Relaxed structures from a DFT study of Cd on In's site at the intrinsic stacking fault on (111) in InAs (F-43m)

They can include metastable forms, forms that only their symmetry keeps from distorting, and reference structures, such as a clean host or a free molecule. Many lattices were held, and may come from another functional. Learned potentials proposed many of the starting structures, and made any amorphous part.

A periodic cell with the fault and a point defect at one site (96 As, 1 Cd and 95 In atoms, charge -1), relaxed in r2SCAN:
192
Lattice="13.0058 -7.5089 0 0 15.0178 0 0 0 28.3332" pbc="T T T"
As 6.502 -3.754 2.646
As 10.84 -3.756 2.649
As 0 0 2.648
As 4.335 0 2.648
As 8.67 0 2.645
As 2.168 3.754 2.648
As 6.501 3.753 2.649
As 10.839 3.755 2.645
As 0 7.508 2.646
As 4.335 7.508 2.645
As 8.671 7.509 2.645
As 2.168 11.265 2.649
In 8.67 -5.005 3.534
In 6.503 -1.251 3.536
In 10.837 -1.252 3.534
In 2.168 -1.25 3.539
In 0.002 2.502 3.54
In 4.334 2.502 3.54
In 8.672 2.503 3.534
In 2.168 6.257 3.536
In 6.504 6.258 3.534
In 10.838 6.257 3.536
In 0 10.011 3.534
In 4.335 10.011 3.534
As 8.67 -5.005 6.185
As 6.502 -1.251 6.188
As 10.837 -1.252 6.185
As 2.168 -1.247 6.19
As 0.004 2.5 6.191
As 4.331 2.5 6.191
As 8.671 2.504 6.185
As 2.167 6.256 6.188
As 6.504 6.257 6.185
As 10.84 6.258 6.188
As 0.001 10.01 6.185
As 4.335 10.01 6.185
In 10.838 -6.254 7.076
In 8.67 -2.502 7.077
In 13.003 -2.504 7.076
In 2.168 1.251 7.104
In 6.503 1.254 7.076
In 10.838 1.251 7.074
In 4.338 5.005 7.076
In 8.672 5.006 7.077
In 2.168 8.759 7.077
In 6.503 8.76 7.074
In 0.003 12.513 7.076
In 4.333 12.513 7.076
As 10.84 -6.256 9.722
As 4.334 -2.503 9.722
As 8.672 -2.504 9.727
As 2.168 1.252 9.747
As 6.502 1.252 9.722
As 10.838 1.251 9.723
As 0 5.004 9.722
As 4.336 5.005 9.722
As 8.67 5.005 9.727
As 2.168 8.761 9.727
As 6.503 8.76 9.723
As 0.002 12.515 9.722
In 6.501 -3.754 10.616
In 10.84 -3.756 10.626
In 4.345 -0.005 10.646
In 8.669 0.002 10.616
In 2.168 3.765 10.646
In 6.501 3.753 10.625
In 10.841 3.755 10.616
In -0.001 7.506 10.616
In 4.336 7.506 10.616
In 8.673 7.511 10.616
In 12.998 7.504 10.646
In 2.168 11.265 10.626
As 10.853 -3.763 13.284
As 0.013 0.007 13.279
As 4.32 0.008 13.279
As 8.68 -0.004 13.275
As 13.003 0.01 13.275
As 2.167 3.738 13.279
As 6.488 3.746 13.284
As 10.83 3.747 13.275
As 4.337 7.519 13.275
As 8.66 7.505 13.275
As 2.167 11.28 13.284
As 6.511 11.256 13.275
In 4.352 -2.473 14.139
In 8.681 -2.51 14.15
In 6.485 1.22 14.139
In 0.034 5.006 14.14
In 4.3 5.006 14.139
In 8.659 4.999 14.149
In 12.987 5.036 14.139
In 10.854 8.729 14.14
In 2.166 8.773 14.15
Cd 2.164 1.252 14.177
In 10.837 1.251 14.16
In 6.502 8.76 14.16
As 10.848 -6.265 16.814
As 4.338 -2.491 16.814
As 8.672 -2.504 16.818
As 6.493 1.245 16.813
As 2.169 1.252 16.821
As 10.838 1.251 16.825
As 0.012 5.002 16.814
As 4.325 5.001 16.814
As 8.67 5.006 16.817
As 2.168 8.762 16.818
As 6.502 8.76 16.825
As -0.001 12.527 16.814
In 10.847 -3.758 17.683
In 6.497 -3.749 17.695
In 0.028 0.016 17.711
In 4.309 0.016 17.71
In 8.662 0.002 17.694
In 2.169 3.723 17.711
In 6.497 3.751 17.684
In 10.846 3.761 17.693
In 0.002 7.501 17.695
In 4.333 7.5 17.694
In 8.68 7.513 17.694
In 2.169 11.273 17.683
As 10.842 -3.757 20.348
As 6.499 3.752 20.349
As 2.168 11.268 20.348
As 6.505 -3.754 20.356
As 4.343 -0.004 20.371
As 8.671 -0.003 20.355
As 2.168 3.763 20.372
As 10.836 3.755 20.355
As 0.002 7.511 20.356
As 4.333 7.511 20.355
As 8.67 7.507 20.355
As 12.998 7.505 20.372
In 8.675 -5.007 21.233
In 6.507 -1.253 21.247
In 10.841 -1.255 21.234
In 2.168 -1.249 21.241
In 0.003 2.502 21.241
In 4.333 2.502 21.242
In 8.667 2.502 21.233
In 2.168 6.262 21.247
In 6.501 6.255 21.233
In 10.834 6.255 21.246
In 0.001 10.016 21.233
In 4.334 10.016 21.234
As 8.672 -5.006 23.895
As 2.167 -1.252 23.901
As 6.506 -1.254 23.905
As 10.839 -1.252 23.895
As -0.001 2.503 23.901
As 4.336 2.504 23.902
As 8.669 2.502 23.894
As 2.167 6.262 23.905
As 6.502 6.257 23.894
As 10.834 6.255 23.905
As 0 10.013 23.894
As 4.335 10.013 23.895
In 10.838 -6.258 24.784
In 4.336 -2.503 24.784
In 8.675 -2.505 24.784
In 2.168 1.252 24.783
In 6.504 1.251 24.784
In 10.838 1.252 24.778
In 0 5.006 24.784
In 4.335 5.007 24.784
In 8.667 5.004 24.784
In 2.168 8.765 24.784
In 6.503 8.76 24.778
In -0.001 12.514 24.783
As 10.838 -6.258 27.44
As 4.335 -2.503 27.44
As 8.673 -2.505 27.441
As 2.167 1.251 27.441
As 6.503 1.251 27.44
As 10.838 1.251 27.436
As 0 5.006 27.44
As 4.335 5.006 27.44
As 8.668 5.005 27.441
As 2.167 8.763 27.441
As 6.503 8.76 27.436
As 0 12.515 27.44
In 6.504 -3.755 28.325
In 10.84 -3.755 28.328
In 0 0 28.327
In 4.336 0 28.327
In 8.671 0 28.324
In 2.168 3.755 28.327
In 6.502 3.754 28.329
In 10.838 3.754 28.324
In 0 7.51 28.325
In 4.335 7.51 28.324
In 8.67 7.509 28.324
In 2.168 11.265 28.328

A periodic cell with the fault and a point defect at one site (96 As, 1 Cd and 95 In atoms, charge -1), relaxed in r2SCAN:
192
Lattice="13.0058 -7.5089 0 0 15.0178 0 0 0 28.3332" pbc="T T T"
In 0 0 0
In 8.671 0 -0.003
In 2.167 3.754 -0.003
In 4.336 7.509 -0.003
As 6.498 -3.752 2.646
As 10.84 -3.757 2.648
As 4.333 0 2.648
As 2.167 3.752 2.648
As 6.508 3.757 2.646
As 10.84 3.756 2.648
As 0 7.503 2.646
As 4.335 7.509 2.65
As 8.673 7.508 2.648
As 2.166 11.266 2.648
As 0 0 2.651
As 8.671 0 2.65
In 8.667 -5.004 3.532
In 2.167 -1.25 3.55
In 10.838 -1.255 3.54
In 6.501 -1.249 3.54
In 0 2.501 3.55
In 4.34 2.505 3.532
In 8.674 2.504 3.54
In 2.169 6.254 3.54
In 6.506 6.26 3.54
In 10.84 6.258 3.549
In 0.001 10.007 3.532
In 4.332 10.013 3.54
As 8.666 -5.003 6.178
As 10.839 -1.259 6.19
As 2.158 -1.246 6.196
As 6.497 -1.249 6.191
As 0.001 2.492 6.196
As 4.341 2.506 6.178
As 8.677 2.507 6.191
As 2.167 6.251 6.191
As 6.51 6.26 6.19
As 10.849 6.263 6.196
As 0 10.006 6.179
As 4.33 10.016 6.19
In 10.825 -6.249 7.102
In 4.324 -2.496 7.082
In 8.665 -2.504 7.073
In 10.843 1.246 7.073
In 2.182 1.259 7.104
In 6.506 1.257 7.073
In 0.001 4.993 7.083
In 4.342 5.005 7.073
In 8.683 5.013 7.083
In 2.164 8.755 7.073
In 6.501 8.766 7.073
In 0.001 12.499 7.104
As 10.853 -6.265 9.728
As 4.323 -2.495 9.734
As 8.663 -2.497 9.725
As 2.15 1.241 9.73
As 10.837 1.242 9.725
As 6.511 1.255 9.725
As 0.001 4.991 9.735
As 4.343 5.012 9.725
As 8.684 5.013 9.734
As 2.168 8.752 9.725
As 6.494 8.764 9.725
As 0.001 12.532 9.73
In 10.823 -3.783 10.59
In 6.494 -3.749 10.603
In 4.317 0.029 10.59
In 8.671 0 10.608
In 2.185 3.724 10.589
In 6.514 3.76 10.602
In 10.873 3.755 10.59
In 0 7.497 10.603
In 4.335 7.509 10.608
In 8.688 7.538 10.59
Cd 13.001 7.509 10.625
In 2.135 11.265 10.591
As 6.503 -3.755 13.271
As 10.837 -3.766 13.264
As -0.001 0.001 13.271
As 4.327 0.006 13.263
As 8.671 0 13.273
As 2.169 3.743 13.263
As 6.504 3.755 13.27
As 10.849 3.759 13.264
As 0 7.508 13.271
As 4.335 7.509 13.273
As 8.68 7.515 13.264
As 2.157 11.269 13.265
In 4.329 -2.5 14.14
In 8.679 -2.508 14.149
In 6.495 1.247 14.149
In 10.838 1.26 14.149
In 0 4.998 14.14
In 4.327 5.001 14.149
In 8.678 5.009 14.14
In 2.167 8.77 14.149
In 6.511 8.755 14.149
In 10.864 -6.273 14.166
In 2.141 1.235 14.164
In -0.001 12.546 14.166
As 10.834 -6.254 16.834
As 4.335 -2.502 16.813
As 8.671 -2.503 16.818
As 2.174 1.255 16.832
As 6.503 1.252 16.818
As 10.839 1.252 16.819
As 0.001 5.004 16.813
As 4.336 5.006 16.818
As 8.673 5.007 16.813
As 2.168 8.76 16.818
As 6.504 8.76 16.818
As 0.001 12.509 16.834
In 6.501 -3.753 17.697
In 10.84 -3.752 17.704
In 0.002 0 17.699
In 4.337 -0.001 17.704
In 8.671 0 17.697
In 2.168 3.757 17.703
In 6.506 3.756 17.696
In 10.837 3.754 17.704
In 0.001 7.506 17.696
In 4.336 7.509 17.697
In 8.67 7.507 17.704
In 2.171 11.263 17.704
As 6.503 -3.755 20.357
As 10.839 -3.752 20.362
As 0 0 20.36
As 4.337 -0.002 20.362
As 8.671 0 20.357
As 2.167 3.757 20.362
As 6.503 3.754 20.357
As 10.836 3.754 20.362
As 0 7.509 20.356
As 4.336 7.509 20.357
As 8.669 7.506 20.362
As 2.171 11.262 20.362
In 8.671 -5.006 21.241
In 2.168 -1.251 21.243
In 6.505 -1.253 21.244
In 10.839 -1.249 21.244
In 0 2.502 21.243
In 4.335 2.503 21.241
In 8.669 2.502 21.244
In 2.168 6.259 21.243
In 6.502 6.256 21.244
In 10.839 6.258 21.243
In 0.001 10.012 21.241
In 4.338 10.01 21.244
As 8.671 -5.006 23.899
As 2.168 -1.252 23.9
As 6.504 -1.253 23.901
As 10.838 -1.25 23.901
As 0 2.502 23.9
As 4.336 2.503 23.899
As 8.67 2.502 23.901
As 2.168 6.258 23.9
As 6.502 6.256 23.901
As 10.839 6.257 23.9
As 0 10.011 23.899
As 4.337 10.011 23.901
In 10.838 -6.257 24.787
In 4.335 -2.503 24.785
In 8.672 -2.503 24.787
In 2.169 1.251 24.787
In 6.502 1.25 24.787
In 10.838 1.253 24.788
In 0 5.005 24.785
In 4.334 5.005 24.787
In 8.671 5.006 24.785
In 2.168 8.761 24.787
In 6.504 8.759 24.788
In 0 12.514 24.787
As 10.839 -6.258 27.441
As 4.334 -2.503 27.439
As 8.671 -2.504 27.442
As 2.167 1.251 27.441
As 6.503 1.251 27.442
As 10.838 1.251 27.442
As 0 5.005 27.439
As 4.335 5.005 27.442
As 8.672 5.006 27.439
As 2.168 8.76 27.442
As 6.503 8.76 27.442
As 0 12.515 27.441
In 6.501 -3.754 28.328
In 10.84 -3.755 28.33
In 4.335 -0.001 28.33
In 6.505 3.755 28.328
In 10.839 3.755 28.33
In 0 7.507 28.329
In 8.672 7.508 28.33
In 2.168 11.264 28.33

A periodic cell with the fault and a point defect at one site (96 As, 1 Cd and 95 In atoms, charge -1), relaxed in r2SCAN:
192
Lattice="13.0058 -7.5089 0 0 15.0178 0 0 0 28.3332" pbc="T T T"
As 6.505 -3.756 2.648
As 10.839 -3.755 2.646
As 0 0 2.647
As 4.336 0 2.646
As 8.671 0 2.642
As 2.168 3.754 2.646
As 6.501 3.753 2.648
As 10.838 3.754 2.646
As 0 7.511 2.648
As 4.336 7.509 2.642
As 8.671 7.509 2.646
As 2.168 11.263 2.646
In 8.673 -5.007 3.534
In 2.168 -1.252 3.533
In 6.504 -1.251 3.53
In 10.838 -1.251 3.53
In 0.001 2.503 3.533
In 4.334 2.502 3.534
In 8.671 2.502 3.53
In 2.169 6.258 3.531
In 6.503 6.258 3.531
In 10.839 6.257 3.533
In 0.001 10.014 3.534
In 4.336 10.011 3.53
As 8.673 -5.007 6.188
As 2.167 -1.251 6.187
As 6.503 -1.251 6.185
As 10.838 -1.252 6.185
As 0 2.502 6.187
As 4.334 2.502 6.188
As 8.671 2.502 6.185
As 2.168 6.257 6.185
As 6.503 6.258 6.185
As 10.839 6.258 6.187
As 0 10.014 6.189
As 4.335 10.011 6.185
In 10.84 -6.258 7.08
In 4.336 -2.503 7.072
In 8.671 -2.503 7.073
In 2.167 1.251 7.08
In 6.504 1.252 7.073
In 10.839 1.251 7.073
In 0.001 5.006 7.072
In 4.336 5.006 7.073
In 8.671 5.006 7.072
In 2.168 8.76 7.073
In 6.503 8.761 7.073
In 0.001 12.517 7.08
As 10.842 -6.26 9.73
As 4.335 -2.503 9.722
As 8.67 -2.503 9.724
As 2.164 1.249 9.73
As 6.504 1.252 9.724
As 10.839 1.251 9.724
As 0 5.006 9.722
As 4.336 5.006 9.724
As 8.671 5.006 9.722
As 2.168 8.759 9.724
As 6.503 8.761 9.724
As 0 12.519 9.73
In 6.502 -3.754 10.62
In 10.838 -3.754 10.618
In 0.001 0 10.648
In 4.336 0 10.619
In 8.671 0 10.618
In 2.169 3.755 10.619
In 6.505 3.755 10.62
In 10.839 3.754 10.618
In 0.001 7.507 10.62
In 4.336 7.509 10.618
In 8.671 7.509 10.618
In 2.168 11.263 10.619
As 6.503 -3.755 13.278
As 10.84 -3.755 13.272
As 0 -0.001 13.299
As 4.334 -0.002 13.273
As 8.67 0 13.275
As 2.166 3.754 13.273
As 6.503 3.754 13.278
As 10.837 3.755 13.272
As 0 7.508 13.278
As 4.335 7.509 13.275
As 8.671 7.507 13.272
As 2.168 11.264 13.273
In 10.828 -6.253 14.195
In 4.334 -2.503 14.174
In 8.674 -2.504 14.167
In 6.5 1.248 14.167
In 2.177 1.256 14.197
In 10.837 1.254 14.167
In 0 5.004 14.175
In 4.332 5.005 14.167
In 8.671 5.006 14.174
In 2.168 8.763 14.167
In 6.505 8.757 14.167
In -0.001 12.503 14.196
As 10.851 -6.264 16.828
As 4.322 -2.495 16.833
As 8.664 -2.497 16.826
As 2.153 1.242 16.83
As 10.837 1.241 16.826
As 6.513 1.255 16.826
As 0.001 4.99 16.833
As 4.343 5.012 16.826
As 8.685 5.014 16.833
As 2.17 8.751 16.826
As 6.494 8.764 16.826
As 0 12.53 16.829
In 10.823 -3.783 17.685
In 6.492 -3.748 17.697
In 4.318 0.029 17.685
In 8.671 0 17.705
In 2.185 3.724 17.685
In 6.516 3.761 17.696
In 10.873 3.755 17.685
In 0.001 7.496 17.697
In 4.336 7.509 17.705
In 8.688 7.538 17.685
Cd 13.002 7.509 17.715
In 2.135 11.265 17.685
As 6.504 -3.755 20.357
As 10.848 -3.761 20.351
As -0.001 0 20.353
As 4.326 -0.005 20.351
As 8.671 0 20.363
As 2.159 3.748 20.351
As 6.502 3.754 20.357
As 10.839 3.765 20.351
As 0.001 7.51 20.357
As 4.336 7.509 20.363
As 8.681 7.504 20.351
As 2.167 11.274 20.351
In 8.679 -5.01 21.228
In 10.841 -1.261 21.232
In 2.14 -1.235 21.245
In 6.495 -1.248 21.231
In 0.001 2.47 21.245
In 4.328 2.499 21.228
In 8.679 2.509 21.232
In 2.167 6.248 21.231
In 6.513 6.261 21.232
In 10.867 6.274 21.245
In 0.001 10.021 21.228
In 4.329 10.018 21.231
As 8.674 -5.008 23.892
As 2.175 -1.256 23.908
As 6.504 -1.254 23.894
As 10.84 -1.25 23.895
As 0 2.511 23.908
As 4.333 2.501 23.892
As 8.669 2.503 23.895
As 2.167 6.259 23.894
As 6.503 6.255 23.895
As 10.831 6.253 23.908
As 0 10.015 23.892
As 4.338 10.012 23.894
In 10.842 -6.259 24.78
In 4.339 -2.505 24.785
In 8.673 -2.505 24.774
In 2.166 1.25 24.78
In 6.501 1.25 24.774
In 10.839 1.254 24.774
In 0.001 5.01 24.785
In 4.334 5.004 24.774
In 8.668 5.004 24.786
In 2.168 8.763 24.774
In 6.506 8.759 24.774
In 0.001 12.518 24.78
As 10.838 -6.257 27.44
As 4.339 -2.505 27.444
As 8.672 -2.504 27.435
As 2.169 1.251 27.44
As 6.502 1.251 27.435
As 10.839 1.252 27.435
As 0.001 5.01 27.444
As 4.335 5.005 27.435
As 8.668 5.004 27.444
As 2.168 8.761 27.435
As 6.505 8.76 27.435
As 0.001 12.514 27.44
In 6.507 -3.756 28.324
In 10.839 -3.754 28.323
In 0.001 0 28.323
In 4.336 0 28.323
In 8.671 0 28.317
In 2.168 3.755 28.323
In 6.5 3.753 28.324
In 10.839 3.754 28.323
In 0.001 7.512 28.324
In 4.336 7.509 28.317
In 8.671 7.508 28.323
In 2.169 11.263 28.323

A periodic cell with the fault and a point defect at one site (96 As, 1 Cd and 95 In atoms, charge -1), relaxed in r2SCAN:
192
Lattice="13.0058 -7.5089 0 0 15.0178 0 0 0 28.3332" pbc="T T T"
As 6.505 -3.754 2.639
As 10.841 -3.756 2.637
As 8.671 -0.001 2.639
As 6.501 3.753 2.637
As 10.837 3.755 2.639
As 0.002 7.51 2.639
As 4.335 7.51 2.639
As 8.671 7.507 2.639
As 2.168 11.266 2.637
As 4.343 -0.004 2.652
As 2.168 3.763 2.652
As 13 7.505 2.651
In 8.674 -5.006 3.519
In 6.507 -1.253 3.53
In 10.841 -1.252 3.519
In 2.169 -1.248 3.524
In 0.004 2.502 3.524
In 4.333 2.501 3.524
In 8.669 2.503 3.519
In 2.169 6.262 3.53
In 6.502 6.256 3.519
In 10.836 6.256 3.529
In 0.001 10.014 3.519
In 4.336 10.014 3.518
As 8.672 -5.006 6.18
As 2.168 -1.252 6.184
As 6.507 -1.254 6.188
As 10.84 -1.252 6.179
As 0 2.503 6.184
As 4.337 2.503 6.184
As 8.67 2.502 6.18
As 2.168 6.261 6.188
As 6.503 6.257 6.18
As 10.835 6.255 6.188
As 0.001 10.013 6.18
As 4.336 10.013 6.179
In 10.839 -6.257 7.067
In 4.336 -2.503 7.067
In 8.675 -2.505 7.068
In 2.168 1.252 7.066
In 6.504 1.251 7.067
In 10.839 1.252 7.063
In 0.001 5.006 7.067
In 4.336 5.006 7.067
In 8.668 5.004 7.068
In 2.169 8.764 7.068
In 6.504 8.76 7.063
In 0 12.515 7.067
As 10.838 -6.258 9.723
As 4.335 -2.503 9.723
As 8.672 -2.504 9.724
As 2.168 1.251 9.722
As 6.503 1.252 9.723
As 10.838 1.251 9.72
As 0 5.006 9.723
As 4.336 5.006 9.723
As 8.669 5.005 9.724
As 2.168 8.762 9.724
As 6.503 8.76 9.719
As 0 12.514 9.723
In 6.503 -3.755 10.613
In 10.839 -3.755 10.616
In 0 0 10.614
In 4.336 0 10.613
In 8.671 0 10.613
In 2.168 3.754 10.614
In 6.502 3.754 10.616
In 10.838 3.754 10.613
In 0 7.509 10.613
In 4.336 7.509 10.613
In 8.67 7.509 10.613
In 2.168 11.264 10.616
As 10.838 -3.755 13.277
As 0 0 13.275
As 4.335 0 13.275
As 8.671 0.001 13.274
As 2.168 3.753 13.275
As 6.503 3.754 13.277
As 10.839 3.753 13.274
As -0.001 7.508 13.274
As 4.337 7.508 13.274
As 8.67 7.51 13.274
As 2.168 11.263 13.277
As 6.502 11.262 13.274
In 10.838 -6.259 14.169
In 4.335 -2.503 14.168
In 8.668 -2.502 14.165
In 6.502 1.25 14.169
In 2.167 1.251 14.171
In 10.838 1.251 14.169
In 0.001 5.005 14.168
In 4.334 5.005 14.169
In 8.672 5.006 14.165
In 2.168 8.757 14.165
In 6.503 8.759 14.169
In -0.001 12.515 14.169
As 10.841 -6.258 16.827
As 4.334 -2.501 16.826
As 8.666 -2.5 16.823
As 2.168 1.251 16.829
As 6.501 1.251 16.827
As 10.838 1.251 16.829
As 0.002 5.003 16.826
As 4.334 5.003 16.827
As 8.676 5.009 16.823
As 2.168 8.754 16.823
As 6.503 8.76 16.829
As 0.002 12.517 16.827
In 6.5 -3.753 17.716
In 10.834 -3.752 17.708
In 0.002 0.001 17.727
In 4.334 0.001 17.726
In 8.668 0.002 17.717
In 2.168 3.752 17.726
In 6.509 3.757 17.709
In 10.842 3.756 17.717
In 0 7.505 17.716
In 4.336 7.505 17.717
In 8.674 7.511 17.717
In 2.168 11.258 17.708
As 6.498 -3.751 20.367
As 10.833 -3.751 20.354
As 0.011 0.006 20.373
As 4.325 0.006 20.372
As 8.665 0.003 20.367
As 2.168 3.742 20.372
As 6.509 3.757 20.355
As 10.844 3.758 20.367
As 0.001 7.502 20.367
As 4.335 7.502 20.367
As 8.677 7.512 20.367
As 2.168 11.256 20.354
In 8.669 -5 21.25
In 12.992 -4.997 21.279
In 10.832 -1.252 21.251
In 6.491 -1.245 21.258
In 4.35 2.511 21.28
In 8.674 2.509 21.251
In 2.168 6.244 21.257
In 6.51 6.257 21.251
In 10.85 6.264 21.258
In 0.005 10.007 21.25
In 4.332 10.006 21.25
In 2.168 13.749 21.28
As 8.662 -5.001 23.903
As 2.168 -1.235 23.906
As 6.49 -1.244 23.91
As 10.831 -1.246 23.903
As 0.013 2.495 23.906
As 4.319 2.494 23.907
As 8.679 2.507 23.903
As 2.168 6.242 23.909
As 6.511 6.263 23.903
As 10.852 6.265 23.91
As 0 10.002 23.903
As 4.336 10.003 23.903
In 10.855 -6.229 24.763
In 8.66 -2.495 24.775
In 12.992 -2.531 24.763
Cd 2.165 1.252 24.789
In 6.485 1.28 24.762
In 10.838 1.252 24.781
In 4.352 4.977 24.762
In 8.684 5.013 24.776
In 2.169 8.747 24.775
In 6.503 8.76 24.781
In 0.034 12.516 24.763
In 4.303 12.517 24.763
As 10.848 -6.262 27.43
As 4.335 -2.492 27.43
As 8.673 -2.504 27.436
As 6.494 1.246 27.429
As 2.169 1.252 27.427
As 10.839 1.251 27.44
As 0.01 4.999 27.43
As 4.327 5.001 27.429
As 8.67 5.005 27.436
As 2.168 8.762 27.436
As 6.504 8.761 27.44
As 0.001 12.526 27.43
In 10.847 -3.759 28.307
In 6.496 -3.747 28.309
In 0.03 0.017 28.322
In 4.308 0.017 28.322
In 8.663 0.004 28.31
In 2.169 3.722 28.323
In 6.495 3.75 28.306
In 10.846 3.761 28.31
In 0.003 7.499 28.309
In 4.335 7.5 28.31
In 8.68 7.512 28.31
In 2.168 11.272 28.307

A periodic cell with the fault and a point defect at one site (96 As, 1 Cd and 95 In atoms, charge -1), relaxed in r2SCAN:
192
Lattice="13.0058 -7.5089 0 0 15.0178 0 0 0 28.3332" pbc="T T T"
As 6.504 -3.754 2.642
As 10.847 -3.759 2.636
As 0 0.001 2.634
As 4.326 -0.004 2.635
As 8.671 0.001 2.645
As 2.159 3.75 2.635
As 6.502 3.755 2.642
As 10.839 3.765 2.635
As 0 7.511 2.642
As 4.335 7.51 2.645
As 8.68 7.505 2.635
As 2.167 11.275 2.636
In 8.679 -5.009 3.512
In 10.84 -1.26 3.516
In 2.14 -1.234 3.528
In 6.495 -1.247 3.516
In 0.001 2.471 3.528
In 4.328 2.5 3.513
In 8.678 2.51 3.516
In 2.167 6.249 3.516
In 6.512 6.262 3.516
In 10.867 6.275 3.527
In 0.001 10.022 3.513
In 4.329 10.019 3.516
As 8.673 -5.007 6.176
As 2.175 -1.255 6.191
As 6.504 -1.253 6.178
As 10.84 -1.25 6.179
As 0 2.512 6.191
As 4.333 2.502 6.177
As 8.669 2.504 6.179
As 2.167 6.259 6.178
As 6.503 6.256 6.179
As 10.831 6.254 6.19
As 0 10.015 6.177
As 4.337 10.013 6.179
In 10.842 -6.259 7.063
In 4.339 -2.504 7.069
In 8.673 -2.504 7.058
In 2.165 1.25 7.063
In 6.501 1.251 7.058
In 10.839 1.255 7.058
In 0.001 5.01 7.069
In 4.334 5.005 7.058
In 8.668 5.005 7.069
In 2.168 8.763 7.058
In 6.506 8.76 7.058
In 0.001 12.519 7.063
As 10.838 -6.257 9.722
As 4.339 -2.504 9.726
As 8.671 -2.503 9.718
As 2.169 1.252 9.722
As 6.503 1.251 9.718
As 10.838 1.252 9.718
As 0 5.01 9.726
As 4.335 5.006 9.718
As 8.668 5.005 9.726
As 2.168 8.761 9.718
As 6.503 8.76 9.718
As 0 12.514 9.722
In 6.506 -3.756 10.612
In 10.838 -3.754 10.61
In 0 0.001 10.61
In 4.336 0.001 10.61
In 8.671 0 10.607
In 2.168 3.755 10.61
In 6.501 3.753 10.612
In 10.839 3.755 10.61
In 0.001 7.513 10.612
In 4.336 7.509 10.607
In 8.671 7.51 10.61
In 2.168 11.264 10.61
As 6.504 -3.755 13.276
As 10.837 -3.754 13.274
As 0 0 13.274
As 4.335 0.001 13.274
As 8.67 0 13.272
As 2.168 3.755 13.274
As 6.502 3.754 13.276
As 10.838 3.754 13.274
As 0 7.51 13.276
As 4.335 7.509 13.272
As 8.67 7.51 13.274
As 2.167 11.263 13.274
In 10.838 -6.257 14.165
In 4.334 -2.503 14.162
In 8.67 -2.502 14.166
In 2.167 1.251 14.165
In 6.503 1.251 14.166
In 10.836 1.251 14.166
In -0.001 5.005 14.162
In 4.334 5.007 14.166
In 8.67 5.006 14.162
In 2.168 8.761 14.165
In 6.502 8.759 14.166
In -0.001 12.515 14.165
As 10.839 -6.257 16.826
As 4.334 -2.502 16.823
As 8.671 -2.502 16.827
As 2.167 1.252 16.826
As 6.503 1.252 16.827
As 10.838 1.252 16.827
As 0 5.005 16.823
As 4.335 5.007 16.827
As 8.672 5.007 16.823
As 2.168 8.761 16.827
As 6.503 8.761 16.827
As 0 12.516 16.826
In 6.501 -3.752 17.711
In 10.839 -3.754 17.714
In 0 0.001 17.717
In 4.335 0 17.714
In 8.671 0.001 17.716
In 2.167 3.755 17.714
In 6.505 3.756 17.711
In 10.838 3.756 17.714
In 0 7.507 17.711
In 4.336 7.509 17.716
In 8.671 7.509 17.714
In 2.168 11.265 17.714
As 6.498 -3.751 20.361
As 10.839 -3.757 20.364
As 0 0 20.367
As 4.332 0 20.364
As 8.67 0 20.368
As 2.166 3.752 20.364
As 6.507 3.757 20.362
As 10.839 3.757 20.364
As 0 7.504 20.361
As 4.335 7.509 20.368
As 8.673 7.509 20.364
As 2.166 11.266 20.364
In 8.666 -5.003 21.247
In 4.34 2.506 21.248
In 0 10.007 21.247
In 2.166 -1.25 21.265
In 10.838 -1.255 21.255
In 6.5 -1.249 21.255
In 0 2.502 21.265
In 8.674 2.505 21.255
In 2.168 6.254 21.255
In 6.506 6.26 21.255
In 10.84 6.259 21.265
In 4.332 10.014 21.255
As 8.665 -5.002 23.893
As 10.838 -1.258 23.906
As 2.157 -1.245 23.912
As 6.497 -1.248 23.906
As 0 2.492 23.912
As 4.341 2.506 23.894
As 8.676 2.507 23.906
As 2.167 6.251 23.906
As 6.509 6.261 23.906
As 10.848 6.264 23.912
As 0 10.006 23.893
As 4.329 10.016 23.906
In 10.824 -6.248 24.819
In 4.324 -2.495 24.797
In 8.664 -2.503 24.79
In 10.842 1.247 24.79
In 2.182 1.26 24.82
In 6.506 1.258 24.79
In 0 4.993 24.797
In 4.342 5.005 24.79
In 8.682 5.013 24.797
In 2.164 8.756 24.79
In 6.5 8.767 24.79
In 0 12.499 24.82
As 10.85 -6.264 27.445
As 4.321 -2.494 27.449
As 8.662 -2.497 27.442
As 2.15 1.242 27.446
As 10.838 1.242 27.442
As 6.511 1.256 27.442
As 0 4.99 27.449
As 4.343 5.012 27.442
As 8.684 5.014 27.449
As 2.168 8.752 27.442
As 6.493 8.766 27.442
As 0 12.532 27.446
In 10.823 -3.782 28.302
In 6.49 -3.746 28.314
In 4.317 0.029 28.302
In 8.671 0.001 28.32
In 2.184 3.725 28.302
In 6.516 3.762 28.314
In 10.871 3.756 28.302
In 0 7.495 28.314
In 4.335 7.51 28.32
In 8.686 7.537 28.302
Cd 13 7.51 28.329
In 2.135 11.266 28.302
